Relaxed structures from a DFT study of these cases:
- a Zn vacancy near the interface of amorphous HfO2 on amorphous InGaZn4O7
- a Zn vacancy with added 2 H near the interface of amorphous HfO2 on amorphous InGaZn4O7

They can include metastable forms and reference structures, such as a clean host or a free molecule. Learned potentials proposed many of the starting structures, and made any amorphous part.

A periodic cell (Ga11H2Hf40In11O157Zn43), relaxed in r2SCAN:
264
Lattice="11 0 0 0 11 0 0 0 26.5684" pbc="T T T"
O 4.376 8.601 0.122
O 10.938 7.104 0.552
O 2.937 6.47 0.652
In 1.472 2.507 0.843
O 6.758 8.963 0.918
O 9.711 9.484 0.89
Zn 7.331 7.105 1.116
Zn 0.148 10.776 1.062
O 6.168 5.542 1.324
Zn 5.897 1.787 1.427
Zn 2.853 8.362 1.438
O 1.285 4.471 1.472
O 1.849 9.953 1.517
O 5.16 10.973 1.519
In 7.982 10.505 1.582
O 10.863 1.569 2.033
Zn 4.418 6.026 1.961
Zn 3.32 0.056 2.154
Zn 10.17 7.925 2.18
O 7.806 1.437 2.313
O 2.631 1.863 2.477
Zn 5.53 9.151 2.513
O 5.426 3.222 2.609
O 8.91 4.126 2.687
Zn 6.934 4.371 2.703
Ga 9.304 2.359 2.778
O 8.427 7.254 2.787
O 4.233 7.806 2.872
Zn 1.477 5.179 3.212
O 3.458 5.425 3.612
O 7.049 9.959 3.583
Zn 0.993 1.849 3.719
In 3.744 3.218 3.74
O 0.127 6.52 3.654
O 10.266 9.185 3.918
O 4.006 10.587 4.009
In 9.059 5.714 4.129
Zn 5.802 0.252 4.386
O 1.727 3.535 4.446
Zn 8.213 8.683 4.436
O 9.972 1.89 4.523
O 7.106 4.891 4.63
Ga 3.638 7.054 4.605
O 2.206 8.362 4.596
Zn 10.151 10.952 4.721
Ga 0.415 7.969 4.77
O 1.294 0.317 5.108
O 5.03 2.069 5.05
Ga 2.757 10.044 5.172
Zn 6.371 3.374 5.474
O 8.294 7.211 5.675
O 5.072 7.404 5.707
Zn 1.076 4.709 5.922
O 10.074 4.981 5.875
Zn 9.585 3.086 6.11
Zn 6.545 6.158 6.1
O 8.923 10.419 6.123
O 2.412 6.104 6.285
O 6.034 10.862 6.388
O 0.113 7.953 6.581
Ga 1.206 1.377 6.653
O 7.791 2.44 6.737
Zn 5.391 9 6.748
Zn 4.694 1.311 6.786
Ga 7.711 0.524 6.946
O 0.486 3.023 6.942
O 5.373 4.527 6.875
O 3.324 9.528 6.892
In 9.487 6.597 7.335
O 2.87 1.171 7.438
Zn 10.231 9.592 7.37
Zn 3.742 5.319 7.518
Zn 2.029 7.684 7.546
O 0.129 0.331 7.729
O 7.655 5.555 7.979
In 6.613 3.674 8.411
O 6.374 8.363 8.353
O 5.269 2.031 8.511
Ga 2.695 10.488 8.477
Zn 0.694 3.927 8.727
O 7.731 0.283 8.761
O 10.712 5.606 8.761
O 9.448 8.415 8.761
O 1.49 9.112 8.832
O 2.643 4.191 8.912
O 3.526 6.937 8.862
Zn 3.355 2.398 9.219
Ga 0.269 0.972 9.459
Zn 4.669 8.392 9.474
Zn 5.797 0.559 9.632
In 6.728 6.47 9.613
O 4.234 10.284 9.593
O 10.736 2.649 9.842
In 7.741 9.345 9.805
O 2.064 0.77 9.875
O 5.363 4.886 9.982
In 10.996 8.988 10.299
Zn 8.302 1.372 10.435
O 7.408 3.134 10.4
O 10.14 10.917 10.404
In 3.299 5.584 10.495
Ga 10.255 5.883 10.486
O 8.426 6.119 10.886
O 6.087 8.018 10.876
O 4.103 2.112 11.036
O 0.594 7.105 10.995
O 6.96 10.981 11.114
Zn 5.599 3.38 11.333
In 3.385 0.018 11.529
O 9.016 8.858 11.491
Zn 8.414 4.267 11.675
Zn 10.799 2.666 11.803
O 10.421 4.587 11.782
O 1.546 9.864 11.931
H 0.923 7.225 11.963
O 2.259 4.558 12.063
O 3.919 6.646 12.207
Zn 9.398 10.645 12.247
O 9.112 1.63 12.3
Zn 2.773 2.674 12.418
H 1.793 9.064 12.432
Zn 8.286 7.407 12.532
Ga 5.146 7.928 12.607
O 4.724 9.744 12.554
O 1.027 1.886 13.037
Zn 6.403 10.753 12.959
Zn 0.689 5.379 13.131
O 5.22 3.95 13.159
O 3.74 0.969 13.45
O 6.584 7.042 13.439
O 1.34 7.271 13.433
Zn 3.596 5.168 13.523
O 8.196 4.101 13.592
Zn 0.944 0.035 13.813
O 6.579 1.572 13.811
Ga 8.291 2.263 13.881
O 9.511 6.679 13.872
O 10.201 10.016 13.878
Zn 6.49 5.104 13.985
Zn 10.721 8.135 14.237
O 7.215 9.585 14.305
O 3.014 3.251 14.406
Zn 4.084 10.288 14.595
Hf 4.853 2.257 14.67
O 10.98 4.322 14.673
O 4.547 8.255 14.669
O 2.141 9.82 14.812
Hf 1.22 2.789 15.063
Hf 2.514 7.758 15.146
O 9.316 1.51 15.206
Hf 9.276 5.284 15.327
O 3.067 5.821 15.332
Hf 8.788 10.295 15.437
Hf 6.546 7.865 15.517
O 7.262 5.911 15.638
O 1 0.97 15.706
O 4.779 0.689 16.01
O 5.156 3.806 15.999
O 0.644 7.755 16.001
O 8.21 3.767 16.229
O 8.499 8.344 16.157
O 7.58 0.414 16.618
O 10.387 9.931 16.596
O 1.916 3.415 16.872
Hf 1.412 10.294 16.885
O 5.281 6.497 16.984
O 2.926 8.74 16.992
O 5.887 9.068 17.027
Hf 3.453 4.782 17.052
O 9.783 5.991 17.127
Hf 8.763 2.08 17.213
Hf 6.608 4.697 17.372
Hf 10.227 7.967 17.465
Hf 5.825 0.05 17.67
O 1.983 0.712 18.133
O 10.25 3.484 18.072
Hf 4.41 7.913 18.124
O 10.126 0.972 18.309
O 7.235 2.82 18.31
O 2.953 6.242 18.369
Hf 0.91 2.308 18.542
O 4.864 4.252 18.477
O 0.598 9.22 18.557
O 7.655 5.828 18.741
O 8.868 8.631 18.94
O 4.608 9.891 18.913
O 7.386 0.211 19.081
O 5.071 1.494 19.212
Hf 9.55 5.118 19.183
O 0.19 6.713 19.246
O 2.237 3.774 19.351
Hf 9.255 10.612 19.596
O 5.587 7.437 19.796
Hf 4.149 3.237 20.074
Hf 1.774 5.646 20.124
Hf 7.146 1.987 20.313
Hf 7.636 7.671 20.251
O 8.602 3.625 20.37
Hf 1.072 8.813 20.411
O 0.558 1.981 20.521
Hf 4.327 10.968 20.548
O 2.365 10.335 20.619
O 2.667 7.554 20.698
O 10.879 4.659 20.777
O 8.911 1.121 20.863
O 8.921 6.384 20.947
O 10.812 10.331 21.015
O 5.856 3.411 21.117
O 3.311 1.673 21.176
O 3.561 5.017 21.217
O 8.286 9.505 21.284
O 6.107 0.527 21.463
Hf 9.945 2.743 21.583
Hf 4.665 7.322 21.648
O 4.698 9.409 21.845
Hf 1.553 0.765 21.859
O 10.924 7.939 22.046
O 6.685 7.937 22.138
O 1.365 5.882 22.334
Hf 10.159 5.89 22.489
O 7.836 2.532 22.684
O 5.72 5.857 22.663
Hf 6.576 9.997 22.679
O 1.685 3.174 22.916
Hf 9.883 9.842 22.856
O 10.799 1.128 22.964
Hf 6.498 4.042 22.99
O 1.51 9.707 23
Hf 2.899 4.613 23.142
O 10.267 3.922 23.23
O 3.563 7.302 23.363
Hf 1.529 7.676 23.436
O 8.245 5.46 23.463
O 4.583 3.45 23.635
O 8.257 10.855 23.552
O 2.371 0.948 23.784
O 8.832 8.226 23.764
Hf 7.08 7.062 24.09
O 5.694 0.597 24.264
Hf 0.481 2.461 24.5
O 10.949 6.713 24.483
O 6.048 8.886 24.49
Hf 7.733 1.474 24.647
O 2.44 5.66 24.843
O 10.719 9.692 24.774
Hf 4.041 1.855 24.871
Zn 9.091 4.125 24.919
O 7.136 3.544 24.99
Hf 1.798 10.414 25
O 9.509 2.079 25.135
O 5.579 6.103 25.265
O 2.113 8.399 25.265
Hf 3.889 7.148 25.46
O 2.35 2.916 25.555
Hf 9.832 8.082 25.645
O 3.626 0.005 25.788
O 10.944 4.104 25.753
O 8.162 7.002 25.912
O 0.799 0.874 26.06
Hf 5.538 10.172 26.061
O 7.266 0.379 26.324
Zn 5.877 4.388 26.281
O 5.043 2.608 26.414
Hf 1.074 5.633 26.397

A periodic cell (Ga11H2Hf40In11O157Zn43), relaxed in r2SCAN:
264
Lattice="11 0 0 0 11 0 0 0 26.5684" pbc="T T T"
O 4.383 8.603 0.127
O 2.95 6.455 0.645
O 10.951 7.092 0.555
In 1.464 2.497 0.839
O 6.764 8.948 0.905
O 9.71 9.468 0.895
Zn 0.144 10.766 1.04
Zn 7.323 7.082 1.104
O 6.16 5.518 1.318
Zn 5.873 1.778 1.436
Zn 2.848 8.346 1.425
O 1.293 4.46 1.468
O 1.848 9.94 1.484
O 5.155 10.958 1.519
In 7.978 10.49 1.58
O 10.84 1.555 2.014
Zn 4.4 5.969 1.96
Zn 3.311 0.033 2.155
Zn 10.159 7.894 2.186
O 7.769 1.418 2.305
O 2.604 1.832 2.48
Zn 5.529 9.121 2.486
O 5.361 3.218 2.599
O 8.87 4.087 2.68
Zn 6.897 4.33 2.697
Ga 9.276 2.322 2.771
O 8.406 7.223 2.774
O 4.238 7.771 2.855
Zn 1.44 5.136 3.232
O 3.425 5.398 3.62
O 7.034 9.927 3.58
Zn 0.957 1.803 3.712
O 0.087 6.466 3.657
In 3.701 3.182 3.761
O 10.248 9.123 3.925
O 3.97 10.52 4.005
In 9.01 5.675 4.115
Zn 5.763 0.185 4.391
Zn 8.193 8.65 4.442
O 9.927 1.818 4.507
O 1.683 3.49 4.456
O 7.05 4.838 4.63
Ga 3.634 7.041 4.562
O 2.178 8.3 4.583
Zn 10.129 10.882 4.744
Ga 0.387 7.901 4.786
O 4.993 1.997 5.035
O 1.255 0.261 5.084
Ga 2.715 9.988 5.169
Zn 6.329 3.306 5.454
O 8.23 7.156 5.653
O 5.015 7.346 5.734
O 9.995 4.903 5.848
Zn 0.988 4.633 5.953
Zn 9.511 3.014 6.082
Zn 6.478 6.088 6.098
O 8.899 10.332 6.138
O 2.3 6.023 6.333
O 5.989 10.796 6.4
Ga 1.158 1.294 6.647
O 0.07 7.877 6.588
O 7.723 2.369 6.718
Zn 4.655 1.262 6.785
Zn 5.335 8.941 6.783
Ga 7.68 0.452 6.926
O 0.388 2.914 6.934
O 5.256 4.415 6.857
O 3.259 9.463 6.893
In 9.397 6.526 7.31
O 2.829 1.108 7.411
Zn 10.179 9.471 7.447
Zn 3.638 5.224 7.497
Zn 1.944 7.6 7.572
O 0.147 0.173 7.712
O 7.509 5.507 7.949
In 6.508 3.617 8.396
O 6.312 8.338 8.407
O 5.203 1.948 8.541
Ga 2.635 10.415 8.472
O 7.742 0.231 8.742
O 10.547 5.421 8.685
Zn 0.52 3.754 8.753
O 9.393 8.237 8.766
O 2.484 4.09 8.912
O 3.462 6.865 8.882
O 1.489 9 8.918
Zn 3.268 2.317 9.203
Ga 0.2 0.776 9.458
Zn 4.581 8.351 9.511
Zn 5.805 0.434 9.581
In 6.601 6.432 9.6
O 4.188 10.249 9.59
O 2.008 0.722 9.836
O 10.567 2.423 9.841
In 7.812 9.275 9.799
O 5.206 4.864 10.003
Zn 8.278 1.382 10.376
O 7.282 3.091 10.379
In 3.126 5.492 10.442
Ga 10.099 5.858 10.378
O 10.13 10.659 10.382
In 0.184 8.831 10.573
O 8.282 6.064 10.87
O 5.951 7.933 10.918
O 3.946 2.13 11.066
O 0.421 6.866 11.144
O 6.981 10.928 11.084
Zn 5.487 3.347 11.312
In 3.328 10.997 11.52
Zn 8.293 4.218 11.644
O 10.271 4.433 11.613
O 8.928 8.762 11.555
Zn 10.748 2.567 11.816
O 1.579 9.872 12.006
O 2.186 4.634 12.131
O 3.73 6.824 12.224
Zn 9.299 10.57 12.204
O 9.062 1.561 12.259
Zn 2.687 2.683 12.475
Zn 8.234 7.293 12.548
H 2.872 7.205 12.561
O 4.732 9.81 12.559
Ga 5.158 8.018 12.654
Zn 0.403 5.54 12.823
H 1.717 8.687 12.822
Zn 6.414 10.781 12.933
O 5.147 4.018 13.111
O 0.96 1.89 13.183
O 3.717 1.007 13.476
O 6.506 7.025 13.497
O 1.666 7.851 13.459
O 8.155 4.113 13.583
Zn 3.522 5.116 13.592
Zn 1.004 10.934 13.622
O 6.549 1.612 13.747
O 9.684 6.647 13.749
Ga 8.276 2.274 13.83
O 10.217 10.034 13.834
Zn 6.44 5.04 14.111
Zn 10.764 8.18 14.207
O 7.214 9.613 14.304
O 3.003 3.275 14.447
O 0.008 4.44 14.61
Zn 4.082 10.403 14.645
Hf 4.855 2.291 14.65
O 4.537 8.413 14.717
O 9.296 1.501 15.135
Hf 1.171 2.921 15.115
O 2.095 10.139 15.078
O 3.075 5.993 15.281
Hf 9.328 5.359 15.364
Hf 2.56 7.95 15.364
Hf 8.815 10.323 15.393
Hf 6.565 7.901 15.543
O 7.335 5.956 15.661
O 5.269 3.944 15.871
O 0.625 7.707 15.95
O 4.843 0.802 16.044
O 8.555 8.34 16.101
O 8.331 3.8 16.215
O 0.76 1.426 16.306
O 10.421 9.968 16.542
O 7.657 0.419 16.64
O 1.982 3.671 16.862
O 5.288 6.589 16.937
Hf 3.557 4.946 16.999
O 5.935 9.123 17.041
Hf 1.378 10.526 17.042
Hf 8.879 2.083 17.18
O 9.835 6.04 17.17
O 2.902 8.881 17.155
Hf 6.694 4.664 17.372
Hf 10.256 8.04 17.456
Hf 5.903 0.117 17.699
O 10.286 3.522 18.08
Hf 4.48 7.994 18.173
O 2.192 0.794 18.312
O 10.17 0.972 18.347
O 7.306 2.802 18.255
Hf 1.01 2.387 18.42
O 4.914 4.248 18.403
O 3.026 6.32 18.359
O 0.522 9.361 18.596
O 7.673 5.809 18.726
O 8.861 8.651 18.908
O 4.708 9.938 18.942
O 7.431 0.223 19.109
O 5.139 1.532 19.225
Hf 9.574 5.139 19.189
O 0.292 6.845 19.285
O 2.274 3.813 19.363
Hf 9.315 10.622 19.607
O 5.632 7.457 19.804
Hf 4.183 3.257 20.041
Hf 1.821 5.676 20.133
Hf 7.188 1.996 20.328
Hf 7.672 7.72 20.275
O 8.643 3.639 20.35
Hf 1.084 8.794 20.414
O 0.603 2.014 20.469
Hf 4.352 0 20.562
O 2.402 10.323 20.64
O 2.717 7.582 20.702
O 10.92 4.709 20.751
O 8.954 1.134 20.874
O 8.953 6.408 20.93
O 10.854 10.339 21.039
O 5.89 3.451 21.086
O 3.348 1.709 21.17
O 3.61 5.053 21.202
O 8.331 9.508 21.289
O 6.137 0.546 21.471
Hf 10.017 2.751 21.538
Hf 4.691 7.345 21.662
Hf 1.572 0.79 21.808
O 4.723 9.432 21.854
O 10.946 7.945 22.05
O 6.71 7.962 22.149
O 1.403 5.897 22.322
Hf 10.185 5.9 22.485
O 7.827 2.53 22.664
O 5.744 5.877 22.67
Hf 6.588 10.022 22.703
O 10.833 1.158 22.933
O 1.726 3.203 22.913
Hf 9.915 9.849 22.871
Hf 6.524 4.052 22.976
O 1.521 9.699 23.016
Hf 2.945 4.636 23.13
O 10.298 3.931 23.197
O 8.272 5.47 23.444
O 3.589 7.31 23.37
Hf 1.552 7.679 23.447
O 8.287 10.866 23.55
O 4.615 3.454 23.625
O 2.373 0.957 23.766
O 8.855 8.233 23.772
Hf 7.103 7.066 24.092
O 5.716 0.577 24.243
Hf 0.518 2.463 24.479
O 10.968 6.712 24.479
O 6.061 8.881 24.497
Hf 7.75 1.483 24.643
O 2.463 5.661 24.836
O 10.732 9.7 24.793
Hf 4.051 1.856 24.852
Zn 9.123 4.124 24.895
O 7.169 3.557 24.976
Hf 1.815 10.416 24.995
O 9.534 2.082 25.102
O 5.6 6.103 25.267
O 2.129 8.397 25.275
Hf 3.912 7.147 25.465
O 2.38 2.907 25.561
O 10.971 4.1 25.733
Hf 9.848 8.08 25.652
O 3.645 0.007 25.768
O 8.181 6.991 25.911
O 0.811 0.878 26.049
Hf 5.551 10.172 26.057
O 7.284 0.365 26.309
Zn 5.898 4.377 26.266
O 5.084 2.586 26.387
Hf 1.092 5.627 26.394

A periodic cell (Ga11H2Hf40In11O157Zn43), relaxed in r2SCAN:
264
Lattice="11 0 0 0 11 0 0 0 26.5684" pbc="T T T"
O 4.378 8.607 0.143
O 10.947 7.099 0.545
O 2.945 6.467 0.669
In 1.476 2.489 0.851
O 6.77 8.954 0.909
O 9.719 9.478 0.874
Zn 7.336 7.092 1.101
Zn 0.162 10.763 1.055
O 6.175 5.528 1.317
Zn 5.905 1.776 1.42
O 1.29 4.455 1.476
Zn 2.857 8.349 1.462
O 1.855 9.941 1.53
O 5.167 10.963 1.523
In 7.991 10.495 1.575
O 10.868 1.55 2.027
Zn 4.428 6.003 1.966
Zn 3.329 0.039 2.163
Zn 10.181 7.914 2.171
O 7.804 1.421 2.312
O 2.631 1.839 2.483
Zn 5.537 9.131 2.501
O 5.419 3.207 2.601
O 8.913 4.101 2.655
Zn 6.937 4.343 2.684
Ga 9.308 2.336 2.768
O 8.434 7.235 2.767
O 4.249 7.783 2.88
Zn 1.484 5.16 3.217
O 3.465 5.399 3.61
O 0.129 6.501 3.638
O 7.06 9.938 3.576
Zn 0.99 1.821 3.725
In 3.745 3.192 3.742
O 10.264 9.16 3.913
O 4.013 10.552 4.012
In 9.063 5.683 4.097
Zn 5.809 0.22 4.384
O 1.728 3.51 4.441
Zn 8.215 8.645 4.406
O 9.967 1.854 4.509
O 7.114 4.853 4.611
Ga 3.636 7.027 4.603
O 2.204 8.335 4.578
Zn 10.145 10.918 4.735
Ga 0.413 7.943 4.764
O 5.029 2.026 5.042
O 1.295 0.287 5.108
Ga 2.754 10.012 5.166
Zn 6.377 3.33 5.446
O 8.289 7.177 5.644
O 5.067 7.37 5.715
O 10.067 4.938 5.833
Zn 1.057 4.67 5.914
Zn 9.576 3.051 6.091
Zn 6.542 6.116 6.077
O 8.951 10.395 6.162
O 2.397 6.074 6.251
O 6.044 10.825 6.389
O 0.118 7.916 6.575
Ga 1.212 1.324 6.665
O 7.787 2.408 6.726
Zn 5.4 8.97 6.74
Zn 4.691 1.267 6.781
O 5.369 4.476 6.838
O 0.468 2.96 6.919
O 3.303 9.489 6.889
Ga 7.717 0.494 6.957
In 9.476 6.56 7.295
Zn 3.727 5.255 7.44
Zn 10.239 9.534 7.423
O 2.874 1.133 7.463
Zn 2.029 7.657 7.526
O 0.199 0.239 7.76
O 7.63 5.53 7.948
In 6.612 3.641 8.384
O 6.399 8.352 8.355
O 5.283 1.996 8.491
Ga 2.666 10.435 8.483
Zn 0.693 3.824 8.708
O 10.636 5.447 8.665
O 7.765 0.266 8.771
O 3.559 6.904 8.784
O 9.451 8.32 8.772
O 2.647 4.141 8.854
O 1.51 9.026 8.884
Zn 3.365 2.357 9.221
Zn 4.671 8.373 9.429
Ga 0.27 0.865 9.5
In 6.732 6.443 9.593
O 4.218 10.241 9.585
Zn 5.734 0.562 9.688
In 7.769 9.329 9.775
O 2.068 0.709 9.918
O 10.74 2.553 9.851
O 5.372 4.839 9.958
Zn 8.25 1.347 10.42
O 7.407 3.115 10.384
In 3.372 5.58 10.399
Ga 10.194 5.837 10.368
In 0.052 8.832 10.411
O 10.173 10.768 10.418
O 8.39 6.051 10.891
O 5.981 7.917 10.867
O 4.167 2.008 11.011
O 0.421 6.95 11.094
O 6.921 10.942 11.106
Zn 5.605 3.348 11.332
O 8.914 8.821 11.507
In 3.345 10.887 11.535
H 1.316 4.391 11.595
Zn 8.433 4.223 11.66
O 10.506 4.541 11.729
Zn 10.729 2.583 11.819
O 2.278 4.356 11.78
O 1.534 9.757 12.008
O 3.859 6.509 12.231
Zn 9.357 10.593 12.218
O 9.057 1.589 12.279
Zn 2.814 2.503 12.407
Zn 8.245 7.373 12.544
H 1.72 8.933 12.518
Ga 5.078 7.844 12.589
O 4.689 9.665 12.567
Zn 6.352 10.72 12.943
O 1.015 1.857 13.026
Zn 0.283 5.991 12.966
O 5.204 3.938 13.145
O 6.538 7.023 13.447
O 3.725 0.924 13.457
O 8.197 4.101 13.571
Zn 3.544 5.146 13.605
O 1.407 7.442 13.634
O 6.542 1.567 13.8
Zn 0.942 0.028 13.855
Ga 8.253 2.263 13.865
O 9.573 6.722 13.871
O 10.166 10.066 13.874
Zn 6.484 5.08 13.982
O 2.983 3.29 14.297
O 7.158 9.583 14.304
Zn 10.74 8.26 14.367
Hf 4.831 2.263 14.67
O 10.934 4.365 14.664
O 4.508 8.251 14.724
Zn 4.069 10.279 14.65
O 2.13 9.876 14.941
Hf 1.173 2.851 15.008
O 9.277 1.524 15.187
Hf 2.512 7.773 15.289
Hf 9.29 5.297 15.381
O 3.052 5.822 15.406
Hf 8.722 10.332 15.402
Hf 6.501 7.857 15.527
O 7.261 5.911 15.624
O 0.945 1.045 15.727
O 4.767 0.716 16.023
O 5.126 3.809 15.995
O 0.63 7.832 16.138
O 8.472 8.348 16.129
O 8.221 3.787 16.237
O 7.541 0.46 16.587
O 10.311 9.978 16.557
O 1.908 3.427 16.819
Hf 1.342 10.362 16.922
O 5.308 6.538 17
O 5.87 9.104 17.017
Hf 3.43 4.771 17.111
O 2.876 8.816 17.149
Hf 8.756 2.086 17.216
O 9.789 6.033 17.177
Hf 6.603 4.714 17.376
Hf 10.135 8.043 17.476
Hf 5.832 0.084 17.683
O 2.007 0.76 18.137
O 10.248 3.521 18.07
Hf 4.427 7.953 18.156
O 10.158 1.014 18.284
O 7.242 2.85 18.315
O 2.97 6.276 18.38
Hf 0.923 2.351 18.512
O 4.885 4.263 18.489
O 0.355 9.415 18.633
O 7.644 5.821 18.752
O 8.761 8.67 18.922
O 7.456 0.263 19.042
O 4.686 9.899 18.958
O 5.084 1.502 19.218
Hf 9.532 5.121 19.202
O 2.281 3.819 19.278
O 0.274 6.871 19.331
Hf 9.335 10.616 19.575
O 5.594 7.447 19.818
Hf 4.165 3.24 20.083
Hf 1.809 5.683 20.128
Hf 7.177 1.984 20.316
Hf 7.63 7.698 20.281
O 8.62 3.639 20.376
Hf 1.042 8.778 20.387
O 0.598 2.005 20.505
O 2.368 10.322 20.575
Hf 4.328 10.973 20.564
O 10.91 4.687 20.745
O 2.698 7.58 20.698
O 8.959 1.13 20.845
O 8.947 6.41 20.938
O 5.875 3.416 21.112
O 10.845 10.343 21.055
O 3.313 1.679 21.182
O 3.573 5.024 21.207
O 8.317 9.517 21.291
O 6.132 0.523 21.446
Hf 9.986 2.747 21.571
Hf 4.668 7.356 21.664
Hf 1.558 0.735 21.836
O 4.686 9.434 21.886
O 10.931 7.973 22.062
O 6.685 7.972 22.156
O 1.38 5.913 22.33
Hf 10.183 5.903 22.486
O 7.842 2.529 22.672
O 5.735 5.872 22.654
Hf 6.569 10.027 22.709
O 10.818 1.157 22.946
O 1.717 3.236 22.949
Hf 9.866 9.853 22.853
Hf 6.523 4.054 22.977
O 1.595 9.718 23.002
Hf 2.939 4.663 23.15
O 10.283 3.939 23.209
O 8.258 5.473 23.446
O 3.563 7.269 23.373
Hf 1.536 7.702 23.444
O 4.607 3.467 23.636
O 8.261 10.87 23.564
O 2.355 0.981 23.78
O 8.826 8.241 23.773
Hf 7.085 7.066 24.093
O 5.705 0.587 24.243
Hf 0.518 2.466 24.491
O 10.954 6.717 24.472
O 6.041 8.881 24.506
Hf 7.744 1.494 24.654
O 10.75 9.675 24.746
Hf 4.047 1.868 24.857
Zn 9.117 4.133 24.905
O 2.454 5.656 24.871
O 7.162 3.563 24.978
Hf 1.819 10.421 24.993
O 9.528 2.084 25.115
O 5.583 6.106 25.265
O 2.132 8.404 25.273
Hf 3.894 7.152 25.479
O 2.376 2.904 25.582
Hf 9.842 8.081 25.638
O 10.963 4.102 25.741
O 3.641 0.012 25.773
O 8.178 6.987 25.906
O 0.806 0.867 26.055
Hf 5.543 10.173 26.064
O 7.27 0.383 26.321
Zn 5.889 4.387 26.267
O 5.082 2.595 26.391
Hf 1.085 5.622 26.409
